Relaxed surfaces of Sc8C3N (R-3m)

Miller indices refer to the conventional cell with roughly a = 6.6 Å, c = 16.4 Å. A slab's termination, or an adsorbate's site, needn't be the most stable one. Unless it was free, the lattice is the bulk crystal's, which may come from another functional.

A (10-11) slab (6 C, 2 N and 16 Sc atoms), relaxed in r2SCAN with the first 8 atoms held:
24
Lattice="6.6066 0 0 -3.3033 5.7779 0 0 0 25.6158" pbc="T T F"
C -1.652 2.889 11.453
C 1.652 2.889 11.453
Sc 0 2.048 12.763
Sc 3.303 2.024 12.765
Sc -1.646 4.677 12.851
Sc 1.646 4.677 12.851
N 0 3.833 14.153
C 3.303 3.833 14.153
Sc -1.676 3.239 7.695
Sc 1.676 3.239 7.695
C 0 2.32 8.635
N 3.303 2.374 8.7
Sc 1.657 1.226 9.884
Sc 4.949 1.226 9.884
Sc 0 3.879 10.251
Sc 3.303 3.876 10.29
Sc -1.635 2.864 15.317
Sc 1.635 2.864 15.317
Sc 0 5.493 15.742
Sc 3.303 5.509 15.761
C -1.637 4.355 16.936
C 1.637 4.355 16.936
Sc 3.303 3.411 17.916
Sc 0 3.455 17.971

A (21-31) slab (15 C, 5 N and 40 Sc atoms), relaxed in r2SCAN with the first 20 atoms held:
60
Lattice="6.6555 0 0 -3.1816 14.4486 0 0 0 25.5921" pbc="T T F"
N 3.328 0.755 11.187
C -1.591 7.98 11.187
Sc 1.599 5.624 11.745
Sc 5.154 5.772 11.711
Sc 3.356 12.858 11.738
Sc 0.231 13.003 11.704
C 1.688 3.415 12.259
C 3.425 10.639 12.259
Sc 4.878 1.058 12.807
Sc 1.778 1.206 12.772
Sc -0.036 8.276 12.814
Sc 3.494 8.421 12.78
N 0.049 6.075 13.331
C 1.786 13.299 13.331
Sc 0.133 3.874 13.848
Sc 3.259 3.729 13.882
Sc -1.68 10.944 13.889
Sc 1.875 11.092 13.854
C 3.328 1.51 14.403
C -1.591 8.735 14.403
Sc 3.065 2.038 7.512
Sc -1.922 9.308 7.554
C 3.263 0.053 8.195
C 4.935 7.314 8.157
Sc 5.029 5.173 8.5
Sc 0.13 12.374 8.471
Sc 1.699 4.797 8.638
Sc 3.425 11.98 8.656
C 1.748 2.677 9.068
N 3.496 9.917 9.118
Sc 4.831 0.317 9.631
Sc -0.09 7.56 9.583
Sc 1.75 0.469 9.671
Sc 3.459 7.723 9.666
C 0.021 5.293 9.976
C 1.766 12.497 9.97
Sc 0.126 3.1 10.596
Sc 1.886 10.326 10.62
Sc 3.268 2.958 10.686
Sc -1.633 10.201 10.71
Sc 5.125 6.514 14.89
Sc 0.199 13.721 14.908
Sc 1.588 6.378 14.991
Sc 3.344 13.599 14.969
C 1.706 4.196 15.64
N 3.442 11.45 15.591
Sc 4.917 1.779 15.942
Sc 1.801 1.922 15.953
Sc -0.013 9.03 15.976
Sc 3.526 9.206 15.954
C -0.041 6.802 16.521
C 1.759 14.02 16.556
Sc 1.807 11.908 16.949
Sc 0.041 4.7 16.993
Sc 3.347 4.229 17.118
Sc -1.593 11.595 17.064
N 3.368 2.146 17.367
C -1.592 9.484 17.42
Sc 3.544 0.212 18.021
Sc -1.413 7.443 18.04

A (31-42) slab (21 C, 7 N and 56 Sc atoms), relaxed in r2SCAN with the first 30 atoms held:
84
Lattice="6.6555 0 0 0.1948 19.8841 0 0 0 27.312" pbc="T T F"
N 3.328 1.098 12.093
Sc 1.599 5.999 12.123
Sc 5.154 6.142 12.073
C 3.425 11.04 12.093
Sc 1.696 15.937 12.114
Sc 5.252 16.081 12.063
Sc 3.607 18.849 12.844
C 1.688 3.857 12.872
Sc 6.62 8.75 12.9
Sc 3.494 8.89 12.85
C 1.786 13.8 12.872
Sc 6.732 18.709 12.894
Sc 1.778 1.716 13.621
Sc 1.875 11.662 13.631
Sc 4.878 1.573 13.671
N 6.704 6.617 13.651
Sc 4.975 11.518 13.681
C 6.802 16.559 13.651
Sc 0.133 4.485 14.402
C 5.065 9.377 14.43
Sc 0.215 14.41 14.408
C 5.162 19.319 14.43
Sc 3.259 4.344 14.452
Sc 3.341 14.27 14.458
C 3.328 2.195 15.209
Sc 1.599 7.093 15.229
Sc 5.154 7.236 15.179
N 3.425 12.137 15.209
Sc 1.696 17.038 15.239
Sc 5.252 17.182 15.189
Sc 4.881 9.235 7.621
Sc 3.081 1.999 8.306
C 4.942 7.317 8.402
Sc 3.683 12.197 8.537
Sc 5.029 5.22 8.956
N 3.628 10.126 9.014
Sc 1.706 4.853 9.132
Sc 1.512 14.843 9.055
C 3.276 0.096 9.19
C 2.007 12.867 9.696
Sc 3.5 17.887 9.678
C 1.753 2.789 9.779
Sc 6.583 7.699 9.802
Sc 3.463 7.914 9.832
Sc 6.802 17.511 9.919
C 6.678 5.483 10.405
Sc 1.926 10.674 10.374
Sc 4.837 0.495 10.599
Sc 1.755 0.657 10.609
N 0.25 15.474 10.574
Sc 5.053 10.436 10.663
Sc 0.127 3.367 11.25
C 5.142 18.163 11.171
Sc 0.253 13.342 11.253
Sc 3.269 3.233 11.361
C 5.076 8.276 11.364
Sc 3.401 13.219 11.417
Sc 3.379 0.025 15.949
Sc 3.446 10 15.86
C 1.791 14.9 15.942
Sc 6.718 19.795 16.029
C 1.713 4.996 16.139
Sc 6.599 9.845 16.105
Sc 1.806 12.752 16.643
Sc 4.914 2.622 16.714
Sc 1.799 2.772 16.7
C 6.605 7.682 16.757
N 6.813 17.723 16.865
Sc 4.913 12.51 16.975
Sc 6.707 5.625 17.432
Sc 0.229 15.529 17.432
Sc 3.356 15.306 17.538
C 4.933 0.493 17.558
Sc 3.353 5.184 17.622
C 4.757 10.32 17.596
N 3.36 3.136 18.087
Sc 5.22 8.314 18.249
Sc 5.171 18.313 18.165
C 3.176 13.083 18.343
Sc 1.775 18.019 18.311
Sc 3.096 10.969 18.803
Sc 3.532 1.282 18.942
C 1.772 15.956 18.876
Sc 1.788 14.012 19.683

A (21-34) slab (18 C, 6 N and 48 Sc atoms), relaxed in r2SCAN with the first 30 atoms held:
72
Lattice="6.6555 0 0 -0.0974 16.2025 0 0 0 28.1611" pbc="T T F"
Sc 5.057 4.012 12.117
Sc 1.68 12.122 12.111
C 4.967 0.01 12.176
Sc 1.501 4.1 12.241
C 1.591 8.111 12.176
Sc 4.78 12.21 12.235
N 6.607 2.714 13.132
Sc 0.02 6.726 13.079
C 3.23 10.815 13.132
Sc 3.315 14.817 13.064
Sc 3.146 6.813 13.2
Sc 6.44 14.903 13.185
Sc 5.057 1.327 14.023
Sc 1.68 9.42 14.029
Sc 1.501 1.415 14.147
C 1.591 5.417 14.088
C 4.87 13.519 14.088
Sc 4.78 9.508 14.153
C 6.607 0.02 15.044
Sc 0.036 4.022 14.976
N 3.23 8.121 15.044
Sc 3.3 12.134 14.99
Sc 3.161 4.108 15.097
Sc 6.425 12.22 15.112
Sc 1.68 6.734 15.935
Sc 4.96 14.827 15.941
C 1.591 2.723 16
C 4.87 10.825 16
Sc 4.78 6.822 16.059
Sc 1.404 14.915 16.065
Sc 3.171 14.74 7.581
Sc 5.154 1.174 8.546
C 1.824 13.495 8.531
Sc 1.422 9.257 8.569
Sc 0.161 12.287 9.135
C 3.486 16.094 9.21
Sc 0.114 3.856 9.52
N 0.131 8.04 9.518
Sc 3.223 12.195 9.458
Sc 5.209 6.835 10.1
C 1.562 10.759 10.104
C 5.22 2.559 10.175
Sc 1.745 14.874 10.178
Sc 1.584 6.804 10.413
Sc 4.841 14.823 10.394
Sc 3.468 1.363 11.006
C 6.594 5.368 11.073
Sc 0.021 9.427 11.171
Sc 3.153 9.478 11.28
N 3.247 13.492 11.258
Sc 6.589 1.349 11.391
Sc 6.61 1.385 16.823
C 3.224 5.452 16.918
Sc 3.32 9.451 16.874
Sc 6.457 9.517 17.078
N 6.526 13.586 17.073
Sc 3.065 1.386 17.156
Sc 1.599 4.122 17.766
Sc 4.885 12.167 17.761
Sc 4.707 4.044 17.982
C 1.376 0.155 18.052
C 4.862 8.174 18.084
Sc 1.297 12.139 18.061
Sc 6.397 15.027 18.631
C 6.328 10.956 18.737
Sc 3.22 6.731 18.771
N 2.951 2.839 18.919
Sc 6.261 6.639 19.028
Sc 1.386 1.617 19.594
Sc 4.899 9.716 19.631
C 4.63 5.376 19.67
Sc 3.291 4.098 20.551

A (10-10) slab (18 C, 6 N and 48 Sc atoms), relaxed in r2SCAN:
72
Lattice="6.6066 0 0 0 16.3621 0 0 0 26.343" pbc="T T F"
Sc 1.714 3.818 7.535
Sc 4.897 3.836 7.547
C 5.067 7.873 7.813
C 6.603 2.797 8.35
N 3.309 2.769 8.441
Sc 3.396 6.814 8.363
Sc 3.303 14.724 8.466
Sc 6.604 14.754 8.516
Sc 6.605 6.768 8.55
Sc 1.661 1.477 9.331
Sc 4.94 1.477 9.324
Sc 4.974 9.266 9.328
Sc 1.605 9.274 9.419
C 1.664 13.673 9.406
C 4.94 13.669 9.408
Sc 3.293 3.939 10.345
Sc 6.605 3.929 10.318
N 0.035 8.12 10.35
C 3.223 8.126 10.264
Sc 0.002 12.4 10.348
Sc 3.3 12.417 10.388
C 1.644 2.675 11.244
C 4.955 2.683 11.237
Sc 1.635 6.904 11.334
Sc 4.944 6.923 11.267
Sc 1.662 14.87 11.302
Sc 4.941 14.873 11.299
Sc 3.3 1.457 12.221
Sc 6.602 1.469 12.224
Sc 3.283 9.41 12.176
Sc 6.591 9.399 12.192
N 3.3 13.641 12.239
C 6.606 13.636 12.227
Sc 1.639 3.93 13.145
Sc 4.961 3.938 13.133
C 4.937 8.174 13.147
C 1.634 8.188 13.196
Sc 1.658 12.424 13.209
Sc 4.942 12.432 13.198
C 3.303 2.726 14.116
N 6.603 2.721 14.104
Sc 3.299 14.893 14.119
Sc 6.603 14.905 14.122
Sc 3.288 6.963 14.151
Sc 6.587 6.952 14.167
Sc 1.638 1.489 15.044
Sc 4.965 1.492 15.041
Sc 4.939 9.458 15.009
Sc 1.64 9.439 15.076
C 1.651 13.679 15.106
C 4.947 13.687 15.099
Sc 6.603 3.945 15.955
Sc 3.306 3.962 15.995
N 3.339 8.242 15.993
Sc 3.302 12.433 16.025
Sc 6.596 12.423 15.998
C 6.526 8.236 16.079
C 1.637 2.693 16.935
C 4.967 2.689 16.937
Sc 4.908 7.088 16.924
Sc 1.671 7.096 17.015
Sc 1.637 14.885 17.019
Sc 4.964 14.885 17.012
Sc 3.301 1.608 17.827
Sc 3.302 9.594 17.793
Sc 6.606 1.639 17.877
N 0.005 13.593 17.902
Sc 0.093 9.549 17.98
C 3.3 13.565 17.993
C 1.763 8.489 18.53
Sc 1.594 12.526 18.796
Sc 5.017 12.544 18.808

A (22-43) slab (21 C, 7 N and 56 Sc atoms), relaxed in r2SCAN:
84
Lattice="11.443 0 0 1.9072 11.3973 0 0 0 25.1087" pbc="T T F"
Sc 9.338 0.466 7.54
Sc 3.582 0.538 7.582
Sc 10.251 6.131 7.555
Sc 4.63 6.17 7.59
C 7.612 1.543 8.021
C 8.487 7.232 7.973
C 2.906 7.262 7.991
N 1.888 1.523 8.074
Sc 11.628 2.71 8.18
Sc 5.855 2.767 8.18
Sc 6.749 8.459 8.239
Sc 12.548 8.454 8.187
Sc 1.899 5.664 9.053
Sc 7.576 5.677 9.117
Sc 2.846 11.355 9.129
Sc 8.565 11.38 9.119
C 4.736 1.227 9.287
C 10.482 1.206 9.273
N 5.693 6.911 9.32
C 11.415 6.894 9.256
Sc 9.512 8.085 9.719
Sc 2.839 2.368 9.813
Sc 8.579 2.372 9.764
Sc 3.812 8.058 9.785
Sc 4.769 5.209 10.615
Sc 10.495 5.217 10.604
Sc 5.728 10.9 10.607
Sc 11.435 10.917 10.601
C 1.897 0.697 11.014
N 7.62 0.714 10.999
C 2.833 6.392 10.989
C 8.587 6.418 10.994
Sc 5.726 1.878 11.34
Sc 11.432 1.888 11.348
Sc 12.382 7.559 11.328
Sc 6.671 7.58 11.357
Sc 1.895 4.74 12.206
Sc 7.652 4.736 12.197
Sc 2.874 10.431 12.225
Sc 8.603 10.446 12.179
C 4.768 0.216 12.554
C 10.489 0.216 12.554
C 5.721 5.915 12.554
N 11.443 5.915 12.554
Sc 2.84 1.384 12.929
Sc 8.569 1.399 12.884
Sc 3.791 7.094 12.912
Sc 9.548 7.09 12.902
Sc 4.772 4.25 13.752
Sc 10.504 4.271 13.781
Sc 11.454 9.942 13.761
Sc 5.716 9.953 13.768
C 2.856 5.412 14.114
C 8.609 5.438 14.12
N 3.823 11.116 14.11
C 9.546 11.133 14.095
Sc 5.715 0.93 14.502
Sc 11.451 0.913 14.508
Sc 6.674 6.621 14.494
Sc 12.391 6.613 14.505
Sc 7.631 3.772 15.324
Sc 2.864 9.458 15.345
Sc 8.604 9.462 15.296
Sc 1.931 3.745 15.39
N 5.75 4.919 15.789
C 6.707 10.603 15.821
C 12.404 10.624 15.836
C 11.471 4.936 15.853
Sc 2.878 0.45 15.989
Sc 8.597 0.475 15.979
Sc 3.867 6.154 15.992
Sc 9.544 6.166 16.056
Sc 4.694 3.372 16.87
Sc 10.338 3.376 16.922
Sc 5.588 9.063 16.928
Sc 11.258 9.12 16.929
N 9.555 10.307 17.034
C 2.956 4.598 17.136
C 8.537 4.568 17.117
C 3.831 10.287 17.088
Sc 6.813 5.66 17.519
Sc 7.861 11.292 17.527
Sc 1.192 5.7 17.554
Sc 2.105 11.364 17.569
